Relaxed structures from a DFT study of a Si dangling bond (backed by three Si) near the interface of Al2O3 on Si(001)

They can include metastable forms and reference structures, such as a clean host or a free molecule. Learned potentials proposed many of the starting structures, and made any amorphous part.

A reaction's end (Al54H5O93Si104, net moment 1 μB), relaxed in r2SCAN:
256
Lattice="10.8885 0 0 0 10.8885 0 0.0498 0.3116 31.9149" pbc="T T T"
O 1.454 4.287 0.043
O 4.01 7.138 0.121
Si 5.892 10.182 0.171
H 6.308 0.747 0.333
Si 0.239 5.339 0.523
Si 5.085 5.961 0.523
Si 8.371 2.653 0.573
Si 7.769 8.748 0.601
Si 10.671 0.473 0.695
Si 2.56 3.226 0.695
Si 3.025 8.299 0.751
Si 1.368 7.005 1.824
Si 6.802 7 1.834
Si 1.428 1.584 1.949
Si 9.577 4.225 1.886
Si 9.46 9.745 1.897
Si 4.094 4.389 1.989
Si 4.359 9.741 1.968
Si 6.971 1.582 2.099
Si 2.87 0.208 3.209
Si 8.206 5.639 3.174
Si 0.023 8.368 3.183
Si 0.01 2.892 3.324
Si 5.498 2.97 3.26
Si 2.697 5.704 3.322
Si 8.224 0.172 3.413
Si 5.548 8.316 3.358
Si 1.439 9.726 4.541
Si 4.149 1.584 4.621
Si 6.869 4.313 4.609
Si 9.557 7.006 4.575
Si 9.596 1.542 4.717
Si 1.382 4.283 4.652
Si 4.112 7.01 4.671
Si 6.87 9.674 4.728
Si 0.11 0.171 5.983
Si 5.487 0.2 6.004
Si 2.767 2.918 5.987
Si 8.201 2.932 5.996
Si 5.496 5.645 5.989
Si 0.02 5.652 5.979
Si 8.248 8.327 6.032
Si 2.753 8.383 5.98
Si 4.141 4.273 7.333
Si 1.405 7.005 7.34
Si 9.625 9.711 7.344
Si 1.428 1.541 7.362
Si 6.857 1.558 7.363
Si 9.566 4.284 7.356
Si 6.854 6.982 7.374
Si 4.113 9.723 7.356
Si 2.766 0.176 8.73
Si 8.246 0.181 8.694
Si 0.038 2.898 8.702
Si 5.483 2.921 8.704
Si 2.78 5.629 8.686
Si 8.213 5.624 8.729
Si 0.063 8.358 8.716
Si 5.485 8.356 8.709
Si 4.134 1.544 10.048
Si 1.411 4.265 10.039
Si 9.577 1.536 10.096
Si 6.855 4.257 10.078
Si 4.14 6.972 10.075
Si 9.577 7.013 10.06
Si 1.402 9.704 10.102
Si 6.878 9.707 10.05
Si 5.532 0.211 11.376
Si 2.75 2.877 11.392
Si 8.181 2.881 11.449
Si 0.049 5.641 11.379
Si 5.538 5.637 11.446
Si 2.765 8.318 11.429
Si 8.217 8.347 11.444
Si 0.033 0.164 11.48
Si 4.168 4.199 12.7
Si 9.546 4.312 12.715
Si 4.191 9.71 12.675
Si 1.409 1.541 12.811
Si 6.839 1.507 12.85
Si 1.387 6.955 12.791
Si 6.909 6.986 12.857
Si 9.527 9.702 12.859
Si 2.825 5.536 14.013
Si 10.847 2.958 14.062
Si 5.531 8.437 14.103
Si 2.857 11.007 14.062
Si 5.452 2.881 14.174
Si 8.273 5.585 14.233
Si 10.88 8.291 14.174
Si 8.154 0.162 14.283
Si 4.152 6.987 15.262
Si 1.449 4.202 15.369
Si 1.441 9.688 15.372
Si 9.502 1.672 15.524
Si 6.828 4.208 15.547
Si 4.103 1.485 15.559
Si 9.602 6.949 15.688
Si 6.769 9.69 15.718
Si 0.463 0.618 16.414
Si 2.164 2.292 16.572
Si 2.673 8.147 16.619
Si 5.684 5.916 16.651
Si 0.521 5.811 16.761
Si 7.955 2.731 17.045
Si 7.976 8.103 17.022
Si 5.589 0.433 17.088
O 1.573 7.025 17.163
O 6.85 6.914 17.293
O 6.964 1.384 17.505
H 0.148 0.327 17.842
H 4.885 5.379 17.77
O 3.603 8.721 17.796
O 2.202 2.35 18.236
O 0.437 5.034 18.203
O 8.53 8.75 18.388
O 8.292 3.338 18.48
O 5.189 0.372 18.724
Al 1.071 3.614 19.242
Al 1.613 0.838 19.275
O 1.497 10.014 19.263
Al 7.026 0.876 19.397
Al 3.738 8.252 19.45
O 8.786 0.6 19.592
O 2.513 4.659 19.584
O 5.436 7.596 19.596
O 0.346 2.04 19.675
Al 1.171 6.033 19.749
O 5.431 4.673 19.819
O 7.926 5.599 19.852
Al 8.651 9.627 19.923
Al 6.264 6.137 20.029
O 2.256 7.46 19.996
Al 7.628 3.763 20.146
O 10.698 7.19 20.085
O 6.584 2.275 20.314
Al 0.861 8.767 20.34
O 6.91 10.151 20.297
Al 4.439 11.083 20.408
O 2.891 1.03 20.502
Al 9.835 1.587 20.62
Al 3.914 4.404 20.567
O 0.292 4.659 20.571
Al 9.127 6.616 20.693
O 4.292 9.387 20.689
O 10.175 9.614 20.793
Al 6.032 8.701 20.955
O 8.081 8.092 21.07
O 9.076 3.117 21.158
O 4.141 3.011 21.623
O 6.117 6.585 21.781
O 5.231 0.708 21.92
O 10.616 0.912 22.035
O 6.933 4.031 22.047
O 3.413 5.469 21.999
Al 2.82 1.881 22.056
Al 5.855 2.475 22.062
Al 10.44 4.413 22.134
O 1.383 9.195 22.094
O 9.093 5.669 22.219
O 1.532 3.09 22.374
Al 10.649 10.013 22.504
Al 4.66 6.44 22.745
O 6.227 9.114 22.721
O 7.372 1.645 22.905
Al 8.213 8.424 22.872
Al 6.674 10.908 22.906
Al 8.333 3.093 22.966
Al 2.178 4.621 22.973
Al 7.227 5.549 23.085
O 0.723 5.579 23.05
O 3.98 7.944 23.223
O 10.002 8.28 23.157
O 8.359 10.197 23.242
O 2.183 0.865 23.328
O 10.077 3.149 23.44
Al 2.422 8.736 23.392
Al 0.435 1.787 23.5
Al 10.898 6.964 23.934
O 7.683 7.115 23.936
O 5.29 2.694 23.966
O 5.49 5.538 23.979
Al 4.98 9.148 24.243
O 10.765 10.788 24.233
O 7.953 4.319 24.298
O 2.99 4.107 24.433
O 5.732 10.794 24.493
O 1.456 7.816 24.558
Al 4.756 4.172 24.701
O 3.194 9.715 24.717
Al 9.147 10.467 24.826
Al 2.138 0.405 25.081
Al 5.068 1.385 25.091
O 1.033 2.023 25.289
O 10.252 6.131 25.351
Al 8.871 5.032 25.581
Al 7.42 7.645 25.618
O 5.724 8.202 25.554
O 3.438 1.538 25.693
O 8.565 9.024 25.68
Al 2.316 3.112 25.847
O 8.565 0.597 26.171
Al 2.014 8.419 26.177
O 7.72 6.067 26.431
O 1.43 10.198 26.437
O 4.496 4.296 26.481
O 5.865 1.981 26.569
O 1.826 4.843 26.572
O 3.461 7.343 26.662
O 9.858 4.198 26.809
Al 0.273 5.724 26.91
Al 3.379 5.638 27.035
Al 7.356 1.346 27.167
O 0.811 7.498 27.175
Al 5.143 8.035 27.276
Al 8.224 9.721 27.339
O 7.231 8.263 27.634
Al 4.728 2.834 27.69
O 2.746 2.852 27.739
Al 0.405 10.848 27.741
O 9.93 9.707 27.947
Al 9.655 2.96 27.995
O 4.547 9.472 27.957
O 7.945 2.616 28.192
O 5.63 6.531 28.231
Al 7.601 6.574 28.151
O 7.025 10.843 28.168
O 10.607 1.509 28.335
O 9.426 6.879 28.515
Al 10.645 8.117 28.468
O 0.498 5.214 28.68
O 4.433 1.318 28.801
Al 1.892 4.176 28.837
O 3.306 5.257 28.824
Al 5.358 10.625 28.9
Al 2.698 1.523 28.97
O 5.592 3.762 28.968
O 1.781 10.93 28.951
O 7.943 5.218 29.288
Al 4.986 5.396 29.402
Al 7.279 3.626 29.543
Al 9.8 5.408 29.615
O 9.878 3.507 29.683
O 1.631 2.691 29.891
O 0.555 8.573 29.879
Al 10.834 2.077 30.179
Al 1.355 9.945 30.396
O 5.469 10.235 30.576
O 0.341 0.441 31.036
O 5.491 5.596 31.021
O 7.515 3.174 31.181
O 10.284 6.022 31.161
H 8.358 8.6 31.2
H 3.426 2.924 31.524
O 2.544 9.657 31.562
O 9.763 2.023 31.912

A reaction's end (Al54H5O93Si104, net moment 1 μB), relaxed in r2SCAN:
256
Lattice="10.8885 0 0 0 10.8885 0 0.0498 0.3116 31.9149" pbc="T T T"
O 1.445 4.234 0.046
O 4.042 7.081 0.113
Si 8.379 2.581 0.549
Si 0.234 5.292 0.528
Si 5.109 5.905 0.533
Si 6 10.43 0.482
Si 10.716 0.452 0.692
Si 2.56 3.183 0.702
Si 3.045 8.244 0.707
Si 7.714 8.765 0.712
Si 6.871 1.333 1.832
Si 1.383 6.958 1.805
Si 9.563 4.168 1.881
Si 6.804 6.949 1.852
Si 9.506 9.696 1.88
Si 1.437 1.553 1.98
Si 4.105 4.334 1.986
Si 4.307 9.679 1.988
Si 5.52 2.834 3.15
Si 2.846 0.15 3.24
Si 8.208 5.584 3.177
Si 0.038 8.312 3.174
Si 8.209 0.135 3.343
Si 0.005 2.86 3.331
Si 2.708 5.658 3.311
Si 5.538 8.27 3.367
Si 4.161 1.535 4.601
Si 1.384 4.25 4.647
Si 6.854 4.211 4.55
Si 9.561 6.959 4.567
Si 1.418 9.672 4.555
Si 9.563 1.502 4.687
Si 4.102 6.96 4.675
Si 6.883 9.639 4.7
Si 5.49 5.561 5.949
Si 0.07 0.126 5.965
Si 5.494 0.154 5.989
Si 2.772 2.874 5.967
Si 8.192 2.889 5.987
Si 0.022 5.614 5.978
Si 2.746 8.336 5.986
Si 8.245 8.284 6.014
Si 1.413 1.499 7.332
Si 4.132 4.226 7.326
Si 9.559 4.246 7.344
Si 6.847 6.921 7.337
Si 1.397 6.966 7.347
Si 4.114 9.683 7.345
Si 9.607 9.667 7.344
Si 6.85 1.517 7.358
Si 2.756 0.14 8.711
Si 8.236 0.143 8.694
Si 0.034 2.861 8.687
Si 5.477 2.882 8.7
Si 2.777 5.59 8.684
Si 8.207 5.588 8.717
Si 0.054 8.325 8.716
Si 5.484 8.304 8.687
Si 4.12 1.51 10.039
Si 1.403 4.229 10.033
Si 6.866 9.665 10.041
Si 9.572 1.504 10.089
Si 6.848 4.225 10.071
Si 4.136 6.938 10.069
Si 9.565 6.98 10.056
Si 1.396 9.674 10.097
Si 5.521 0.174 11.367
Si 2.743 2.846 11.389
Si 8.177 2.852 11.444
Si 0.043 5.611 11.373
Si 5.535 5.607 11.444
Si 2.761 8.29 11.424
Si 8.209 8.318 11.442
Si 0.029 0.136 11.478
Si 4.16 4.173 12.697
Si 9.539 4.287 12.713
Si 4.182 9.683 12.677
Si 1.402 1.517 12.812
Si 6.83 1.478 12.841
Si 1.379 6.929 12.787
Si 6.901 6.962 12.859
Si 9.519 9.678 12.857
Si 2.819 5.515 14.012
Si 10.841 2.937 14.063
Si 5.525 8.417 14.107
Si 2.851 10.986 14.065
Si 5.446 2.856 14.17
Si 8.27 5.567 14.234
Si 10.873 8.271 14.173
Si 8.148 0.142 14.284
Si 4.144 6.969 15.265
Si 1.44 4.188 15.37
Si 1.431 9.671 15.374
Si 9.494 1.655 15.529
Si 6.821 4.19 15.541
Si 4.096 1.467 15.564
Si 9.592 6.937 15.693
Si 6.761 9.676 15.726
Si 0.455 0.602 16.422
Si 2.157 2.28 16.576
Si 5.679 5.898 16.649
Si 2.667 8.135 16.622
Si 0.514 5.801 16.763
Si 7.948 2.725 17.048
Si 7.965 8.092 17.037
Si 5.585 0.425 17.101
O 1.569 7.013 17.172
O 6.844 6.894 17.3
O 6.958 1.379 17.516
H 4.879 5.355 17.765
O 3.595 8.721 17.795
H 0.143 0.313 17.85
O 2.2 2.352 18.24
O 0.425 5.032 18.208
O 8.511 8.747 18.405
O 8.281 3.349 18.477
O 5.185 0.37 18.739
Al 1.068 3.625 19.248
Al 1.612 0.85 19.286
O 1.507 10.025 19.277
Al 7.019 0.885 19.414
Al 3.739 8.268 19.454
O 8.781 0.61 19.603
O 2.511 4.673 19.58
O 5.442 7.624 19.588
O 0.342 2.052 19.679
Al 1.17 6.048 19.748
O 5.434 4.698 19.822
O 7.929 5.62 19.857
Al 8.647 9.637 19.938
Al 6.267 6.164 20.019
O 2.257 7.473 20.002
Al 7.626 3.782 20.146
O 10.699 7.206 20.09
O 6.581 2.295 20.319
O 6.907 10.165 20.326
Al 4.434 0.2 20.426
Al 0.865 8.78 20.354
O 2.89 1.045 20.513
Al 9.83 1.604 20.626
Al 3.914 4.428 20.565
O 0.295 4.678 20.58
Al 9.129 6.636 20.702
O 4.286 9.392 20.712
O 10.178 9.629 20.802
Al 6.031 8.703 20.98
O 8.088 8.111 21.09
O 9.072 3.137 21.16
O 4.138 3.035 21.619
O 6.11 6.63 21.773
O 5.228 0.73 21.93
O 10.619 0.933 22.04
O 3.415 5.497 21.994
Al 2.818 1.908 22.059
Al 5.853 2.501 22.066
O 6.933 4.061 22.052
Al 10.444 4.438 22.144
O 1.386 9.211 22.11
O 9.091 5.693 22.231
O 1.531 3.116 22.376
Al 10.649 10.036 22.514
Al 4.658 6.468 22.744
O 6.226 9.137 22.746
O 7.371 1.671 22.908
Al 8.215 8.447 22.893
Al 6.676 10.931 22.909
Al 8.331 3.12 22.97
Al 2.181 4.647 22.97
O 0.727 5.607 23.057
Al 7.23 5.577 23.095
O 10.004 8.304 23.179
O 8.365 10.223 23.241
O 2.183 0.893 23.332
O 3.989 7.963 23.263
O 10.076 3.172 23.444
Al 2.435 8.77 23.409
Al 0.434 1.81 23.507
Al 10.912 6.992 23.949
O 5.293 2.734 23.959
O 5.495 5.572 23.978
O 7.661 7.147 23.956
O 10.761 10.819 24.242
O 7.957 4.349 24.307
Al 4.989 9.179 24.278
O 2.999 4.134 24.423
O 5.746 10.83 24.505
O 1.472 7.843 24.576
Al 4.76 4.209 24.704
O 3.213 9.762 24.72
Al 9.143 10.493 24.831
Al 2.155 0.446 25.086
Al 5.081 1.427 25.084
O 1.045 2.06 25.293
O 10.256 6.162 25.36
Al 8.876 5.062 25.593
Al 7.401 7.677 25.644
O 5.713 8.287 25.647
O 3.454 1.579 25.698
O 8.543 9.056 25.686
Al 2.319 3.166 25.848
O 8.569 0.625 26.174
Al 2.009 8.443 26.199
O 7.723 6.096 26.443
O 1.447 10.225 26.433
O 5.883 2.039 26.55
O 4.5 4.352 26.482
O 1.851 4.919 26.546
O 9.875 4.224 26.813
O 3.476 7.439 26.757
Al 0.285 5.751 26.916
Al 3.394 5.706 27.058
Al 7.359 1.382 27.158
O 0.808 7.528 27.188
Al 8.223 9.758 27.347
Al 5.189 8.109 27.418
O 2.737 2.899 27.726
Al 4.731 2.871 27.671
O 7.257 8.289 27.677
Al 0.414 10.863 27.736
O 9.937 9.726 27.929
Al 9.681 2.975 27.994
O 7.969 2.64 28.181
Al 7.619 6.588 28.17
O 7.025 10.888 28.17
O 10.631 1.522 28.334
O 5.663 6.544 28.266
O 4.674 9.418 28.383
O 9.442 6.886 28.525
Al 10.637 8.141 28.477
O 0.522 5.232 28.681
O 4.431 1.356 28.761
O 3.324 5.282 28.842
Al 2.702 1.546 28.938
Al 1.913 4.199 28.866
O 1.804 10.94 28.926
O 5.608 3.775 28.953
Al 5.445 10.754 29.106
O 7.965 5.223 29.293
Al 5.008 5.398 29.416
Al 7.29 3.634 29.53
Al 9.819 5.409 29.616
O 9.913 3.515 29.681
O 1.656 2.701 29.889
O 0.525 8.616 29.893
Al 10.862 2.082 30.186
H 8.388 11.141 30.22
Al 1.411 9.949 30.374
H 8.961 10.687 30.357
O 5.719 10.925 30.825
O 0.439 0.452 31.049
O 5.53 5.541 31.036
O 7.552 3.148 31.149
O 10.298 6.013 31.167
H 3.421 2.863 31.539
O 2.642 9.592 31.476
O 9.82 2.01 31.901

A reaction's end (Al54H5O93Si104, net moment 1 μB), relaxed in r2SCAN:
256
Lattice="10.8885 0 0 0 10.8885 0 0.0498 0.3116 31.9149" pbc="T T T"
H 9.296 7.361 0.026
O 1.49 4.225 0.061
O 4.038 7.107 0.116
Si 8.371 2.593 0.537
Si 0.265 5.267 0.522
Si 5.106 5.929 0.53
Si 8.258 8.299 0.519
Si 5.827 10.598 0.552
Si 10.702 0.452 0.681
Si 2.595 3.17 0.721
Si 3.025 8.256 0.708
Si 6.844 1.4 1.847
Si 1.364 6.971 1.801
Si 6.805 6.994 1.824
Si 9.554 4.182 1.869
Si 9.494 9.727 1.894
Si 1.421 1.561 1.971
Si 4.11 4.362 1.995
Si 4.237 9.705 2.019
Si 5.514 2.885 3.183
Si 8.185 5.602 3.166
Si 0.034 8.341 3.184
Si 8.168 0.15 3.325
Si 2.795 0.171 3.274
Si 10.88 2.872 3.321
Si 2.698 5.679 3.307
Si 5.544 8.312 3.336
Si 4.146 1.557 4.603
Si 6.857 4.241 4.575
Si 1.374 4.263 4.641
Si 9.55 6.972 4.557
Si 1.399 9.681 4.588
Si 9.546 1.504 4.668
Si 4.114 6.984 4.651
Si 6.866 9.661 4.702
Si 0.045 0.139 5.975
Si 5.479 0.174 5.992
Si 2.76 2.892 5.969
Si 8.191 2.897 5.986
Si 0.012 5.628 5.972
Si 5.484 5.59 5.955
Si 2.755 8.345 5.985
Si 8.235 8.298 6.007
Si 1.4 1.514 7.332
Si 4.123 4.246 7.324
Si 9.556 4.256 7.342
Si 6.839 6.944 7.341
Si 1.395 6.976 7.339
Si 4.108 9.698 7.349
Si 9.588 9.68 7.348
Si 6.842 1.531 7.358
Si 2.744 0.154 8.709
Si 8.222 0.156 8.698
Si 0.027 2.875 8.691
Si 5.469 2.898 8.697
Si 2.768 5.603 8.686
Si 8.2 5.601 8.713
Si 0.049 8.336 8.709
Si 5.478 8.322 8.694
Si 4.113 1.523 10.036
Si 1.397 4.241 10.036
Si 6.858 9.678 10.05
Si 9.564 1.515 10.09
Si 6.842 4.238 10.069
Si 4.128 6.951 10.07
Si 9.562 6.99 10.051
Si 1.388 9.685 10.094
Si 5.511 0.189 11.369
Si 2.738 2.857 11.389
Si 8.169 2.864 11.443
Si 0.036 5.622 11.374
Si 5.528 5.619 11.443
Si 2.753 8.302 11.424
Si 8.206 8.327 11.441
Si 0.021 0.146 11.477
Si 4.156 4.183 12.697
Si 9.532 4.297 12.713
Si 4.174 9.694 12.677
Si 1.397 1.525 12.812
Si 6.823 1.489 12.842
Si 1.373 6.94 12.787
Si 6.897 6.97 12.857
Si 9.515 9.686 12.857
Si 2.814 5.524 14.011
Si 10.835 2.946 14.061
Si 5.52 8.426 14.104
Si 2.845 10.995 14.066
Si 5.441 2.866 14.172
Si 8.264 5.574 14.235
Si 10.869 8.28 14.174
Si 8.142 0.15 14.281
Si 4.141 6.977 15.263
Si 1.436 4.194 15.368
Si 1.427 9.678 15.377
Si 9.49 1.662 15.526
Si 6.817 4.197 15.544
Si 4.093 1.473 15.564
Si 9.589 6.943 15.693
Si 6.758 9.682 15.723
Si 0.45 0.609 16.422
Si 2.152 2.285 16.575
Si 2.665 8.141 16.622
Si 5.674 5.906 16.65
Si 0.513 5.806 16.762
Si 7.945 2.728 17.048
Si 7.963 8.097 17.034
Si 5.583 0.428 17.099
O 1.567 7.019 17.171
O 6.84 6.902 17.3
O 6.957 1.381 17.515
H 4.873 5.367 17.766
O 3.595 8.722 17.797
H 0.137 0.323 17.851
O 2.195 2.354 18.239
O 0.429 5.034 18.206
O 8.511 8.75 18.402
O 8.282 3.347 18.478
O 5.186 0.369 18.738
Al 1.065 3.624 19.248
Al 1.612 0.85 19.284
O 1.503 10.025 19.276
Al 7.02 0.882 19.411
Al 3.739 8.265 19.454
O 8.782 0.608 19.602
O 2.509 4.669 19.585
O 5.44 7.619 19.593
O 0.343 2.05 19.684
Al 1.17 6.047 19.747
O 5.434 4.693 19.82
O 7.93 5.615 19.858
Al 8.648 9.635 19.936
Al 6.267 6.158 20.022
O 2.256 7.472 20.002
Al 7.627 3.777 20.147
O 10.698 7.206 20.089
O 6.581 2.29 20.318
O 6.908 10.162 20.324
Al 4.436 0.199 20.425
Al 0.864 8.78 20.352
O 2.892 1.044 20.511
Al 9.831 1.599 20.629
Al 3.916 4.423 20.565
O 0.287 4.678 20.575
Al 9.13 6.63 20.701
O 4.286 9.391 20.71
O 10.177 9.628 20.804
Al 6.031 8.703 20.977
O 8.088 8.107 21.087
O 9.074 3.133 21.161
O 4.14 3.032 21.625
O 6.114 6.619 21.776
O 5.229 0.725 21.931
O 10.615 0.929 22.046
O 3.418 5.494 21.992
Al 2.816 1.906 22.058
Al 5.855 2.494 22.066
O 6.933 4.054 22.05
Al 10.446 4.432 22.143
O 1.387 9.209 22.109
O 9.094 5.689 22.232
O 1.526 3.113 22.368
Al 10.651 10.032 22.516
Al 4.662 6.461 22.745
O 6.227 9.131 22.743
O 7.377 1.663 22.903
Al 8.216 8.44 22.89
Al 6.677 10.925 22.911
Al 8.333 3.114 22.968
Al 2.186 4.641 22.965
O 0.732 5.601 23.052
Al 7.23 5.572 23.093
O 10.006 8.3 23.176
O 2.181 0.892 23.332
O 3.993 7.956 23.263
O 8.361 10.212 23.256
O 10.076 3.169 23.446
Al 2.439 8.764 23.405
Al 0.433 1.807 23.509
Al 10.915 6.986 23.941
O 5.307 2.721 23.967
O 5.496 5.565 23.98
O 7.662 7.143 23.956
O 10.761 10.812 24.248
O 7.955 4.343 24.304
Al 4.992 9.171 24.278
O 3.01 4.11 24.408
O 5.748 10.821 24.506
O 1.476 7.835 24.57
Al 4.766 4.197 24.702
O 3.215 9.757 24.716
Al 9.146 10.473 24.842
Al 2.154 0.439 25.085
Al 5.083 1.414 25.09
O 1.047 2.055 25.294
O 10.258 6.152 25.348
Al 8.877 5.056 25.585
Al 7.407 7.671 25.645
O 3.454 1.57 25.701
O 5.72 8.286 25.651
O 8.565 9.035 25.704
Al 2.326 3.16 25.843
O 8.562 0.593 26.194
Al 2.013 8.43 26.194
O 7.728 6.09 26.442
O 1.45 10.211 26.431
O 4.502 4.334 26.48
O 1.868 4.916 26.51
O 5.879 2.004 26.567
O 9.88 4.208 26.792
O 3.483 7.435 26.76
Al 0.301 5.73 26.889
Al 3.4 5.698 27.055
Al 7.357 1.357 27.18
O 0.812 7.509 27.177
Al 5.197 8.106 27.424
Al 8.237 9.745 27.368
O 2.736 2.89 27.735
Al 4.73 2.857 27.676
O 7.26 8.282 27.685
Al 0.419 10.846 27.735
Al 9.685 2.957 27.968
O 9.948 9.709 27.956
O 7.97 2.643 28.161
Al 7.625 6.58 28.168
O 7.06 10.881 28.233
O 10.628 1.504 28.322
O 5.665 6.533 28.261
O 4.697 9.415 28.4
O 9.449 6.872 28.526
Al 10.654 8.117 28.478
O 0.53 5.198 28.645
O 4.434 1.346 28.779
O 3.324 5.271 28.84
Al 2.703 1.532 28.946
Al 1.92 4.18 28.886
O 1.802 10.928 28.929
O 5.608 3.768 28.953
Al 5.459 10.75 29.135
O 7.969 5.215 29.288
Al 5.009 5.393 29.414
Al 7.295 3.627 29.516
Al 9.83 5.378 29.584
O 9.909 3.493 29.657
O 1.652 2.68 29.901
O 0.565 8.57 29.888
Al 10.852 2.063 30.171
Al 1.399 9.935 30.372
O 5.69 10.937 30.868
O 0.393 0.424 31.031
O 5.519 5.557 31.034
O 7.541 3.154 31.139
O 10.378 5.928 31.119
H 7.733 9.214 31.199
O 2.631 9.616 31.483
H 3.45 2.845 31.554
O 9.789 1.993 31.879
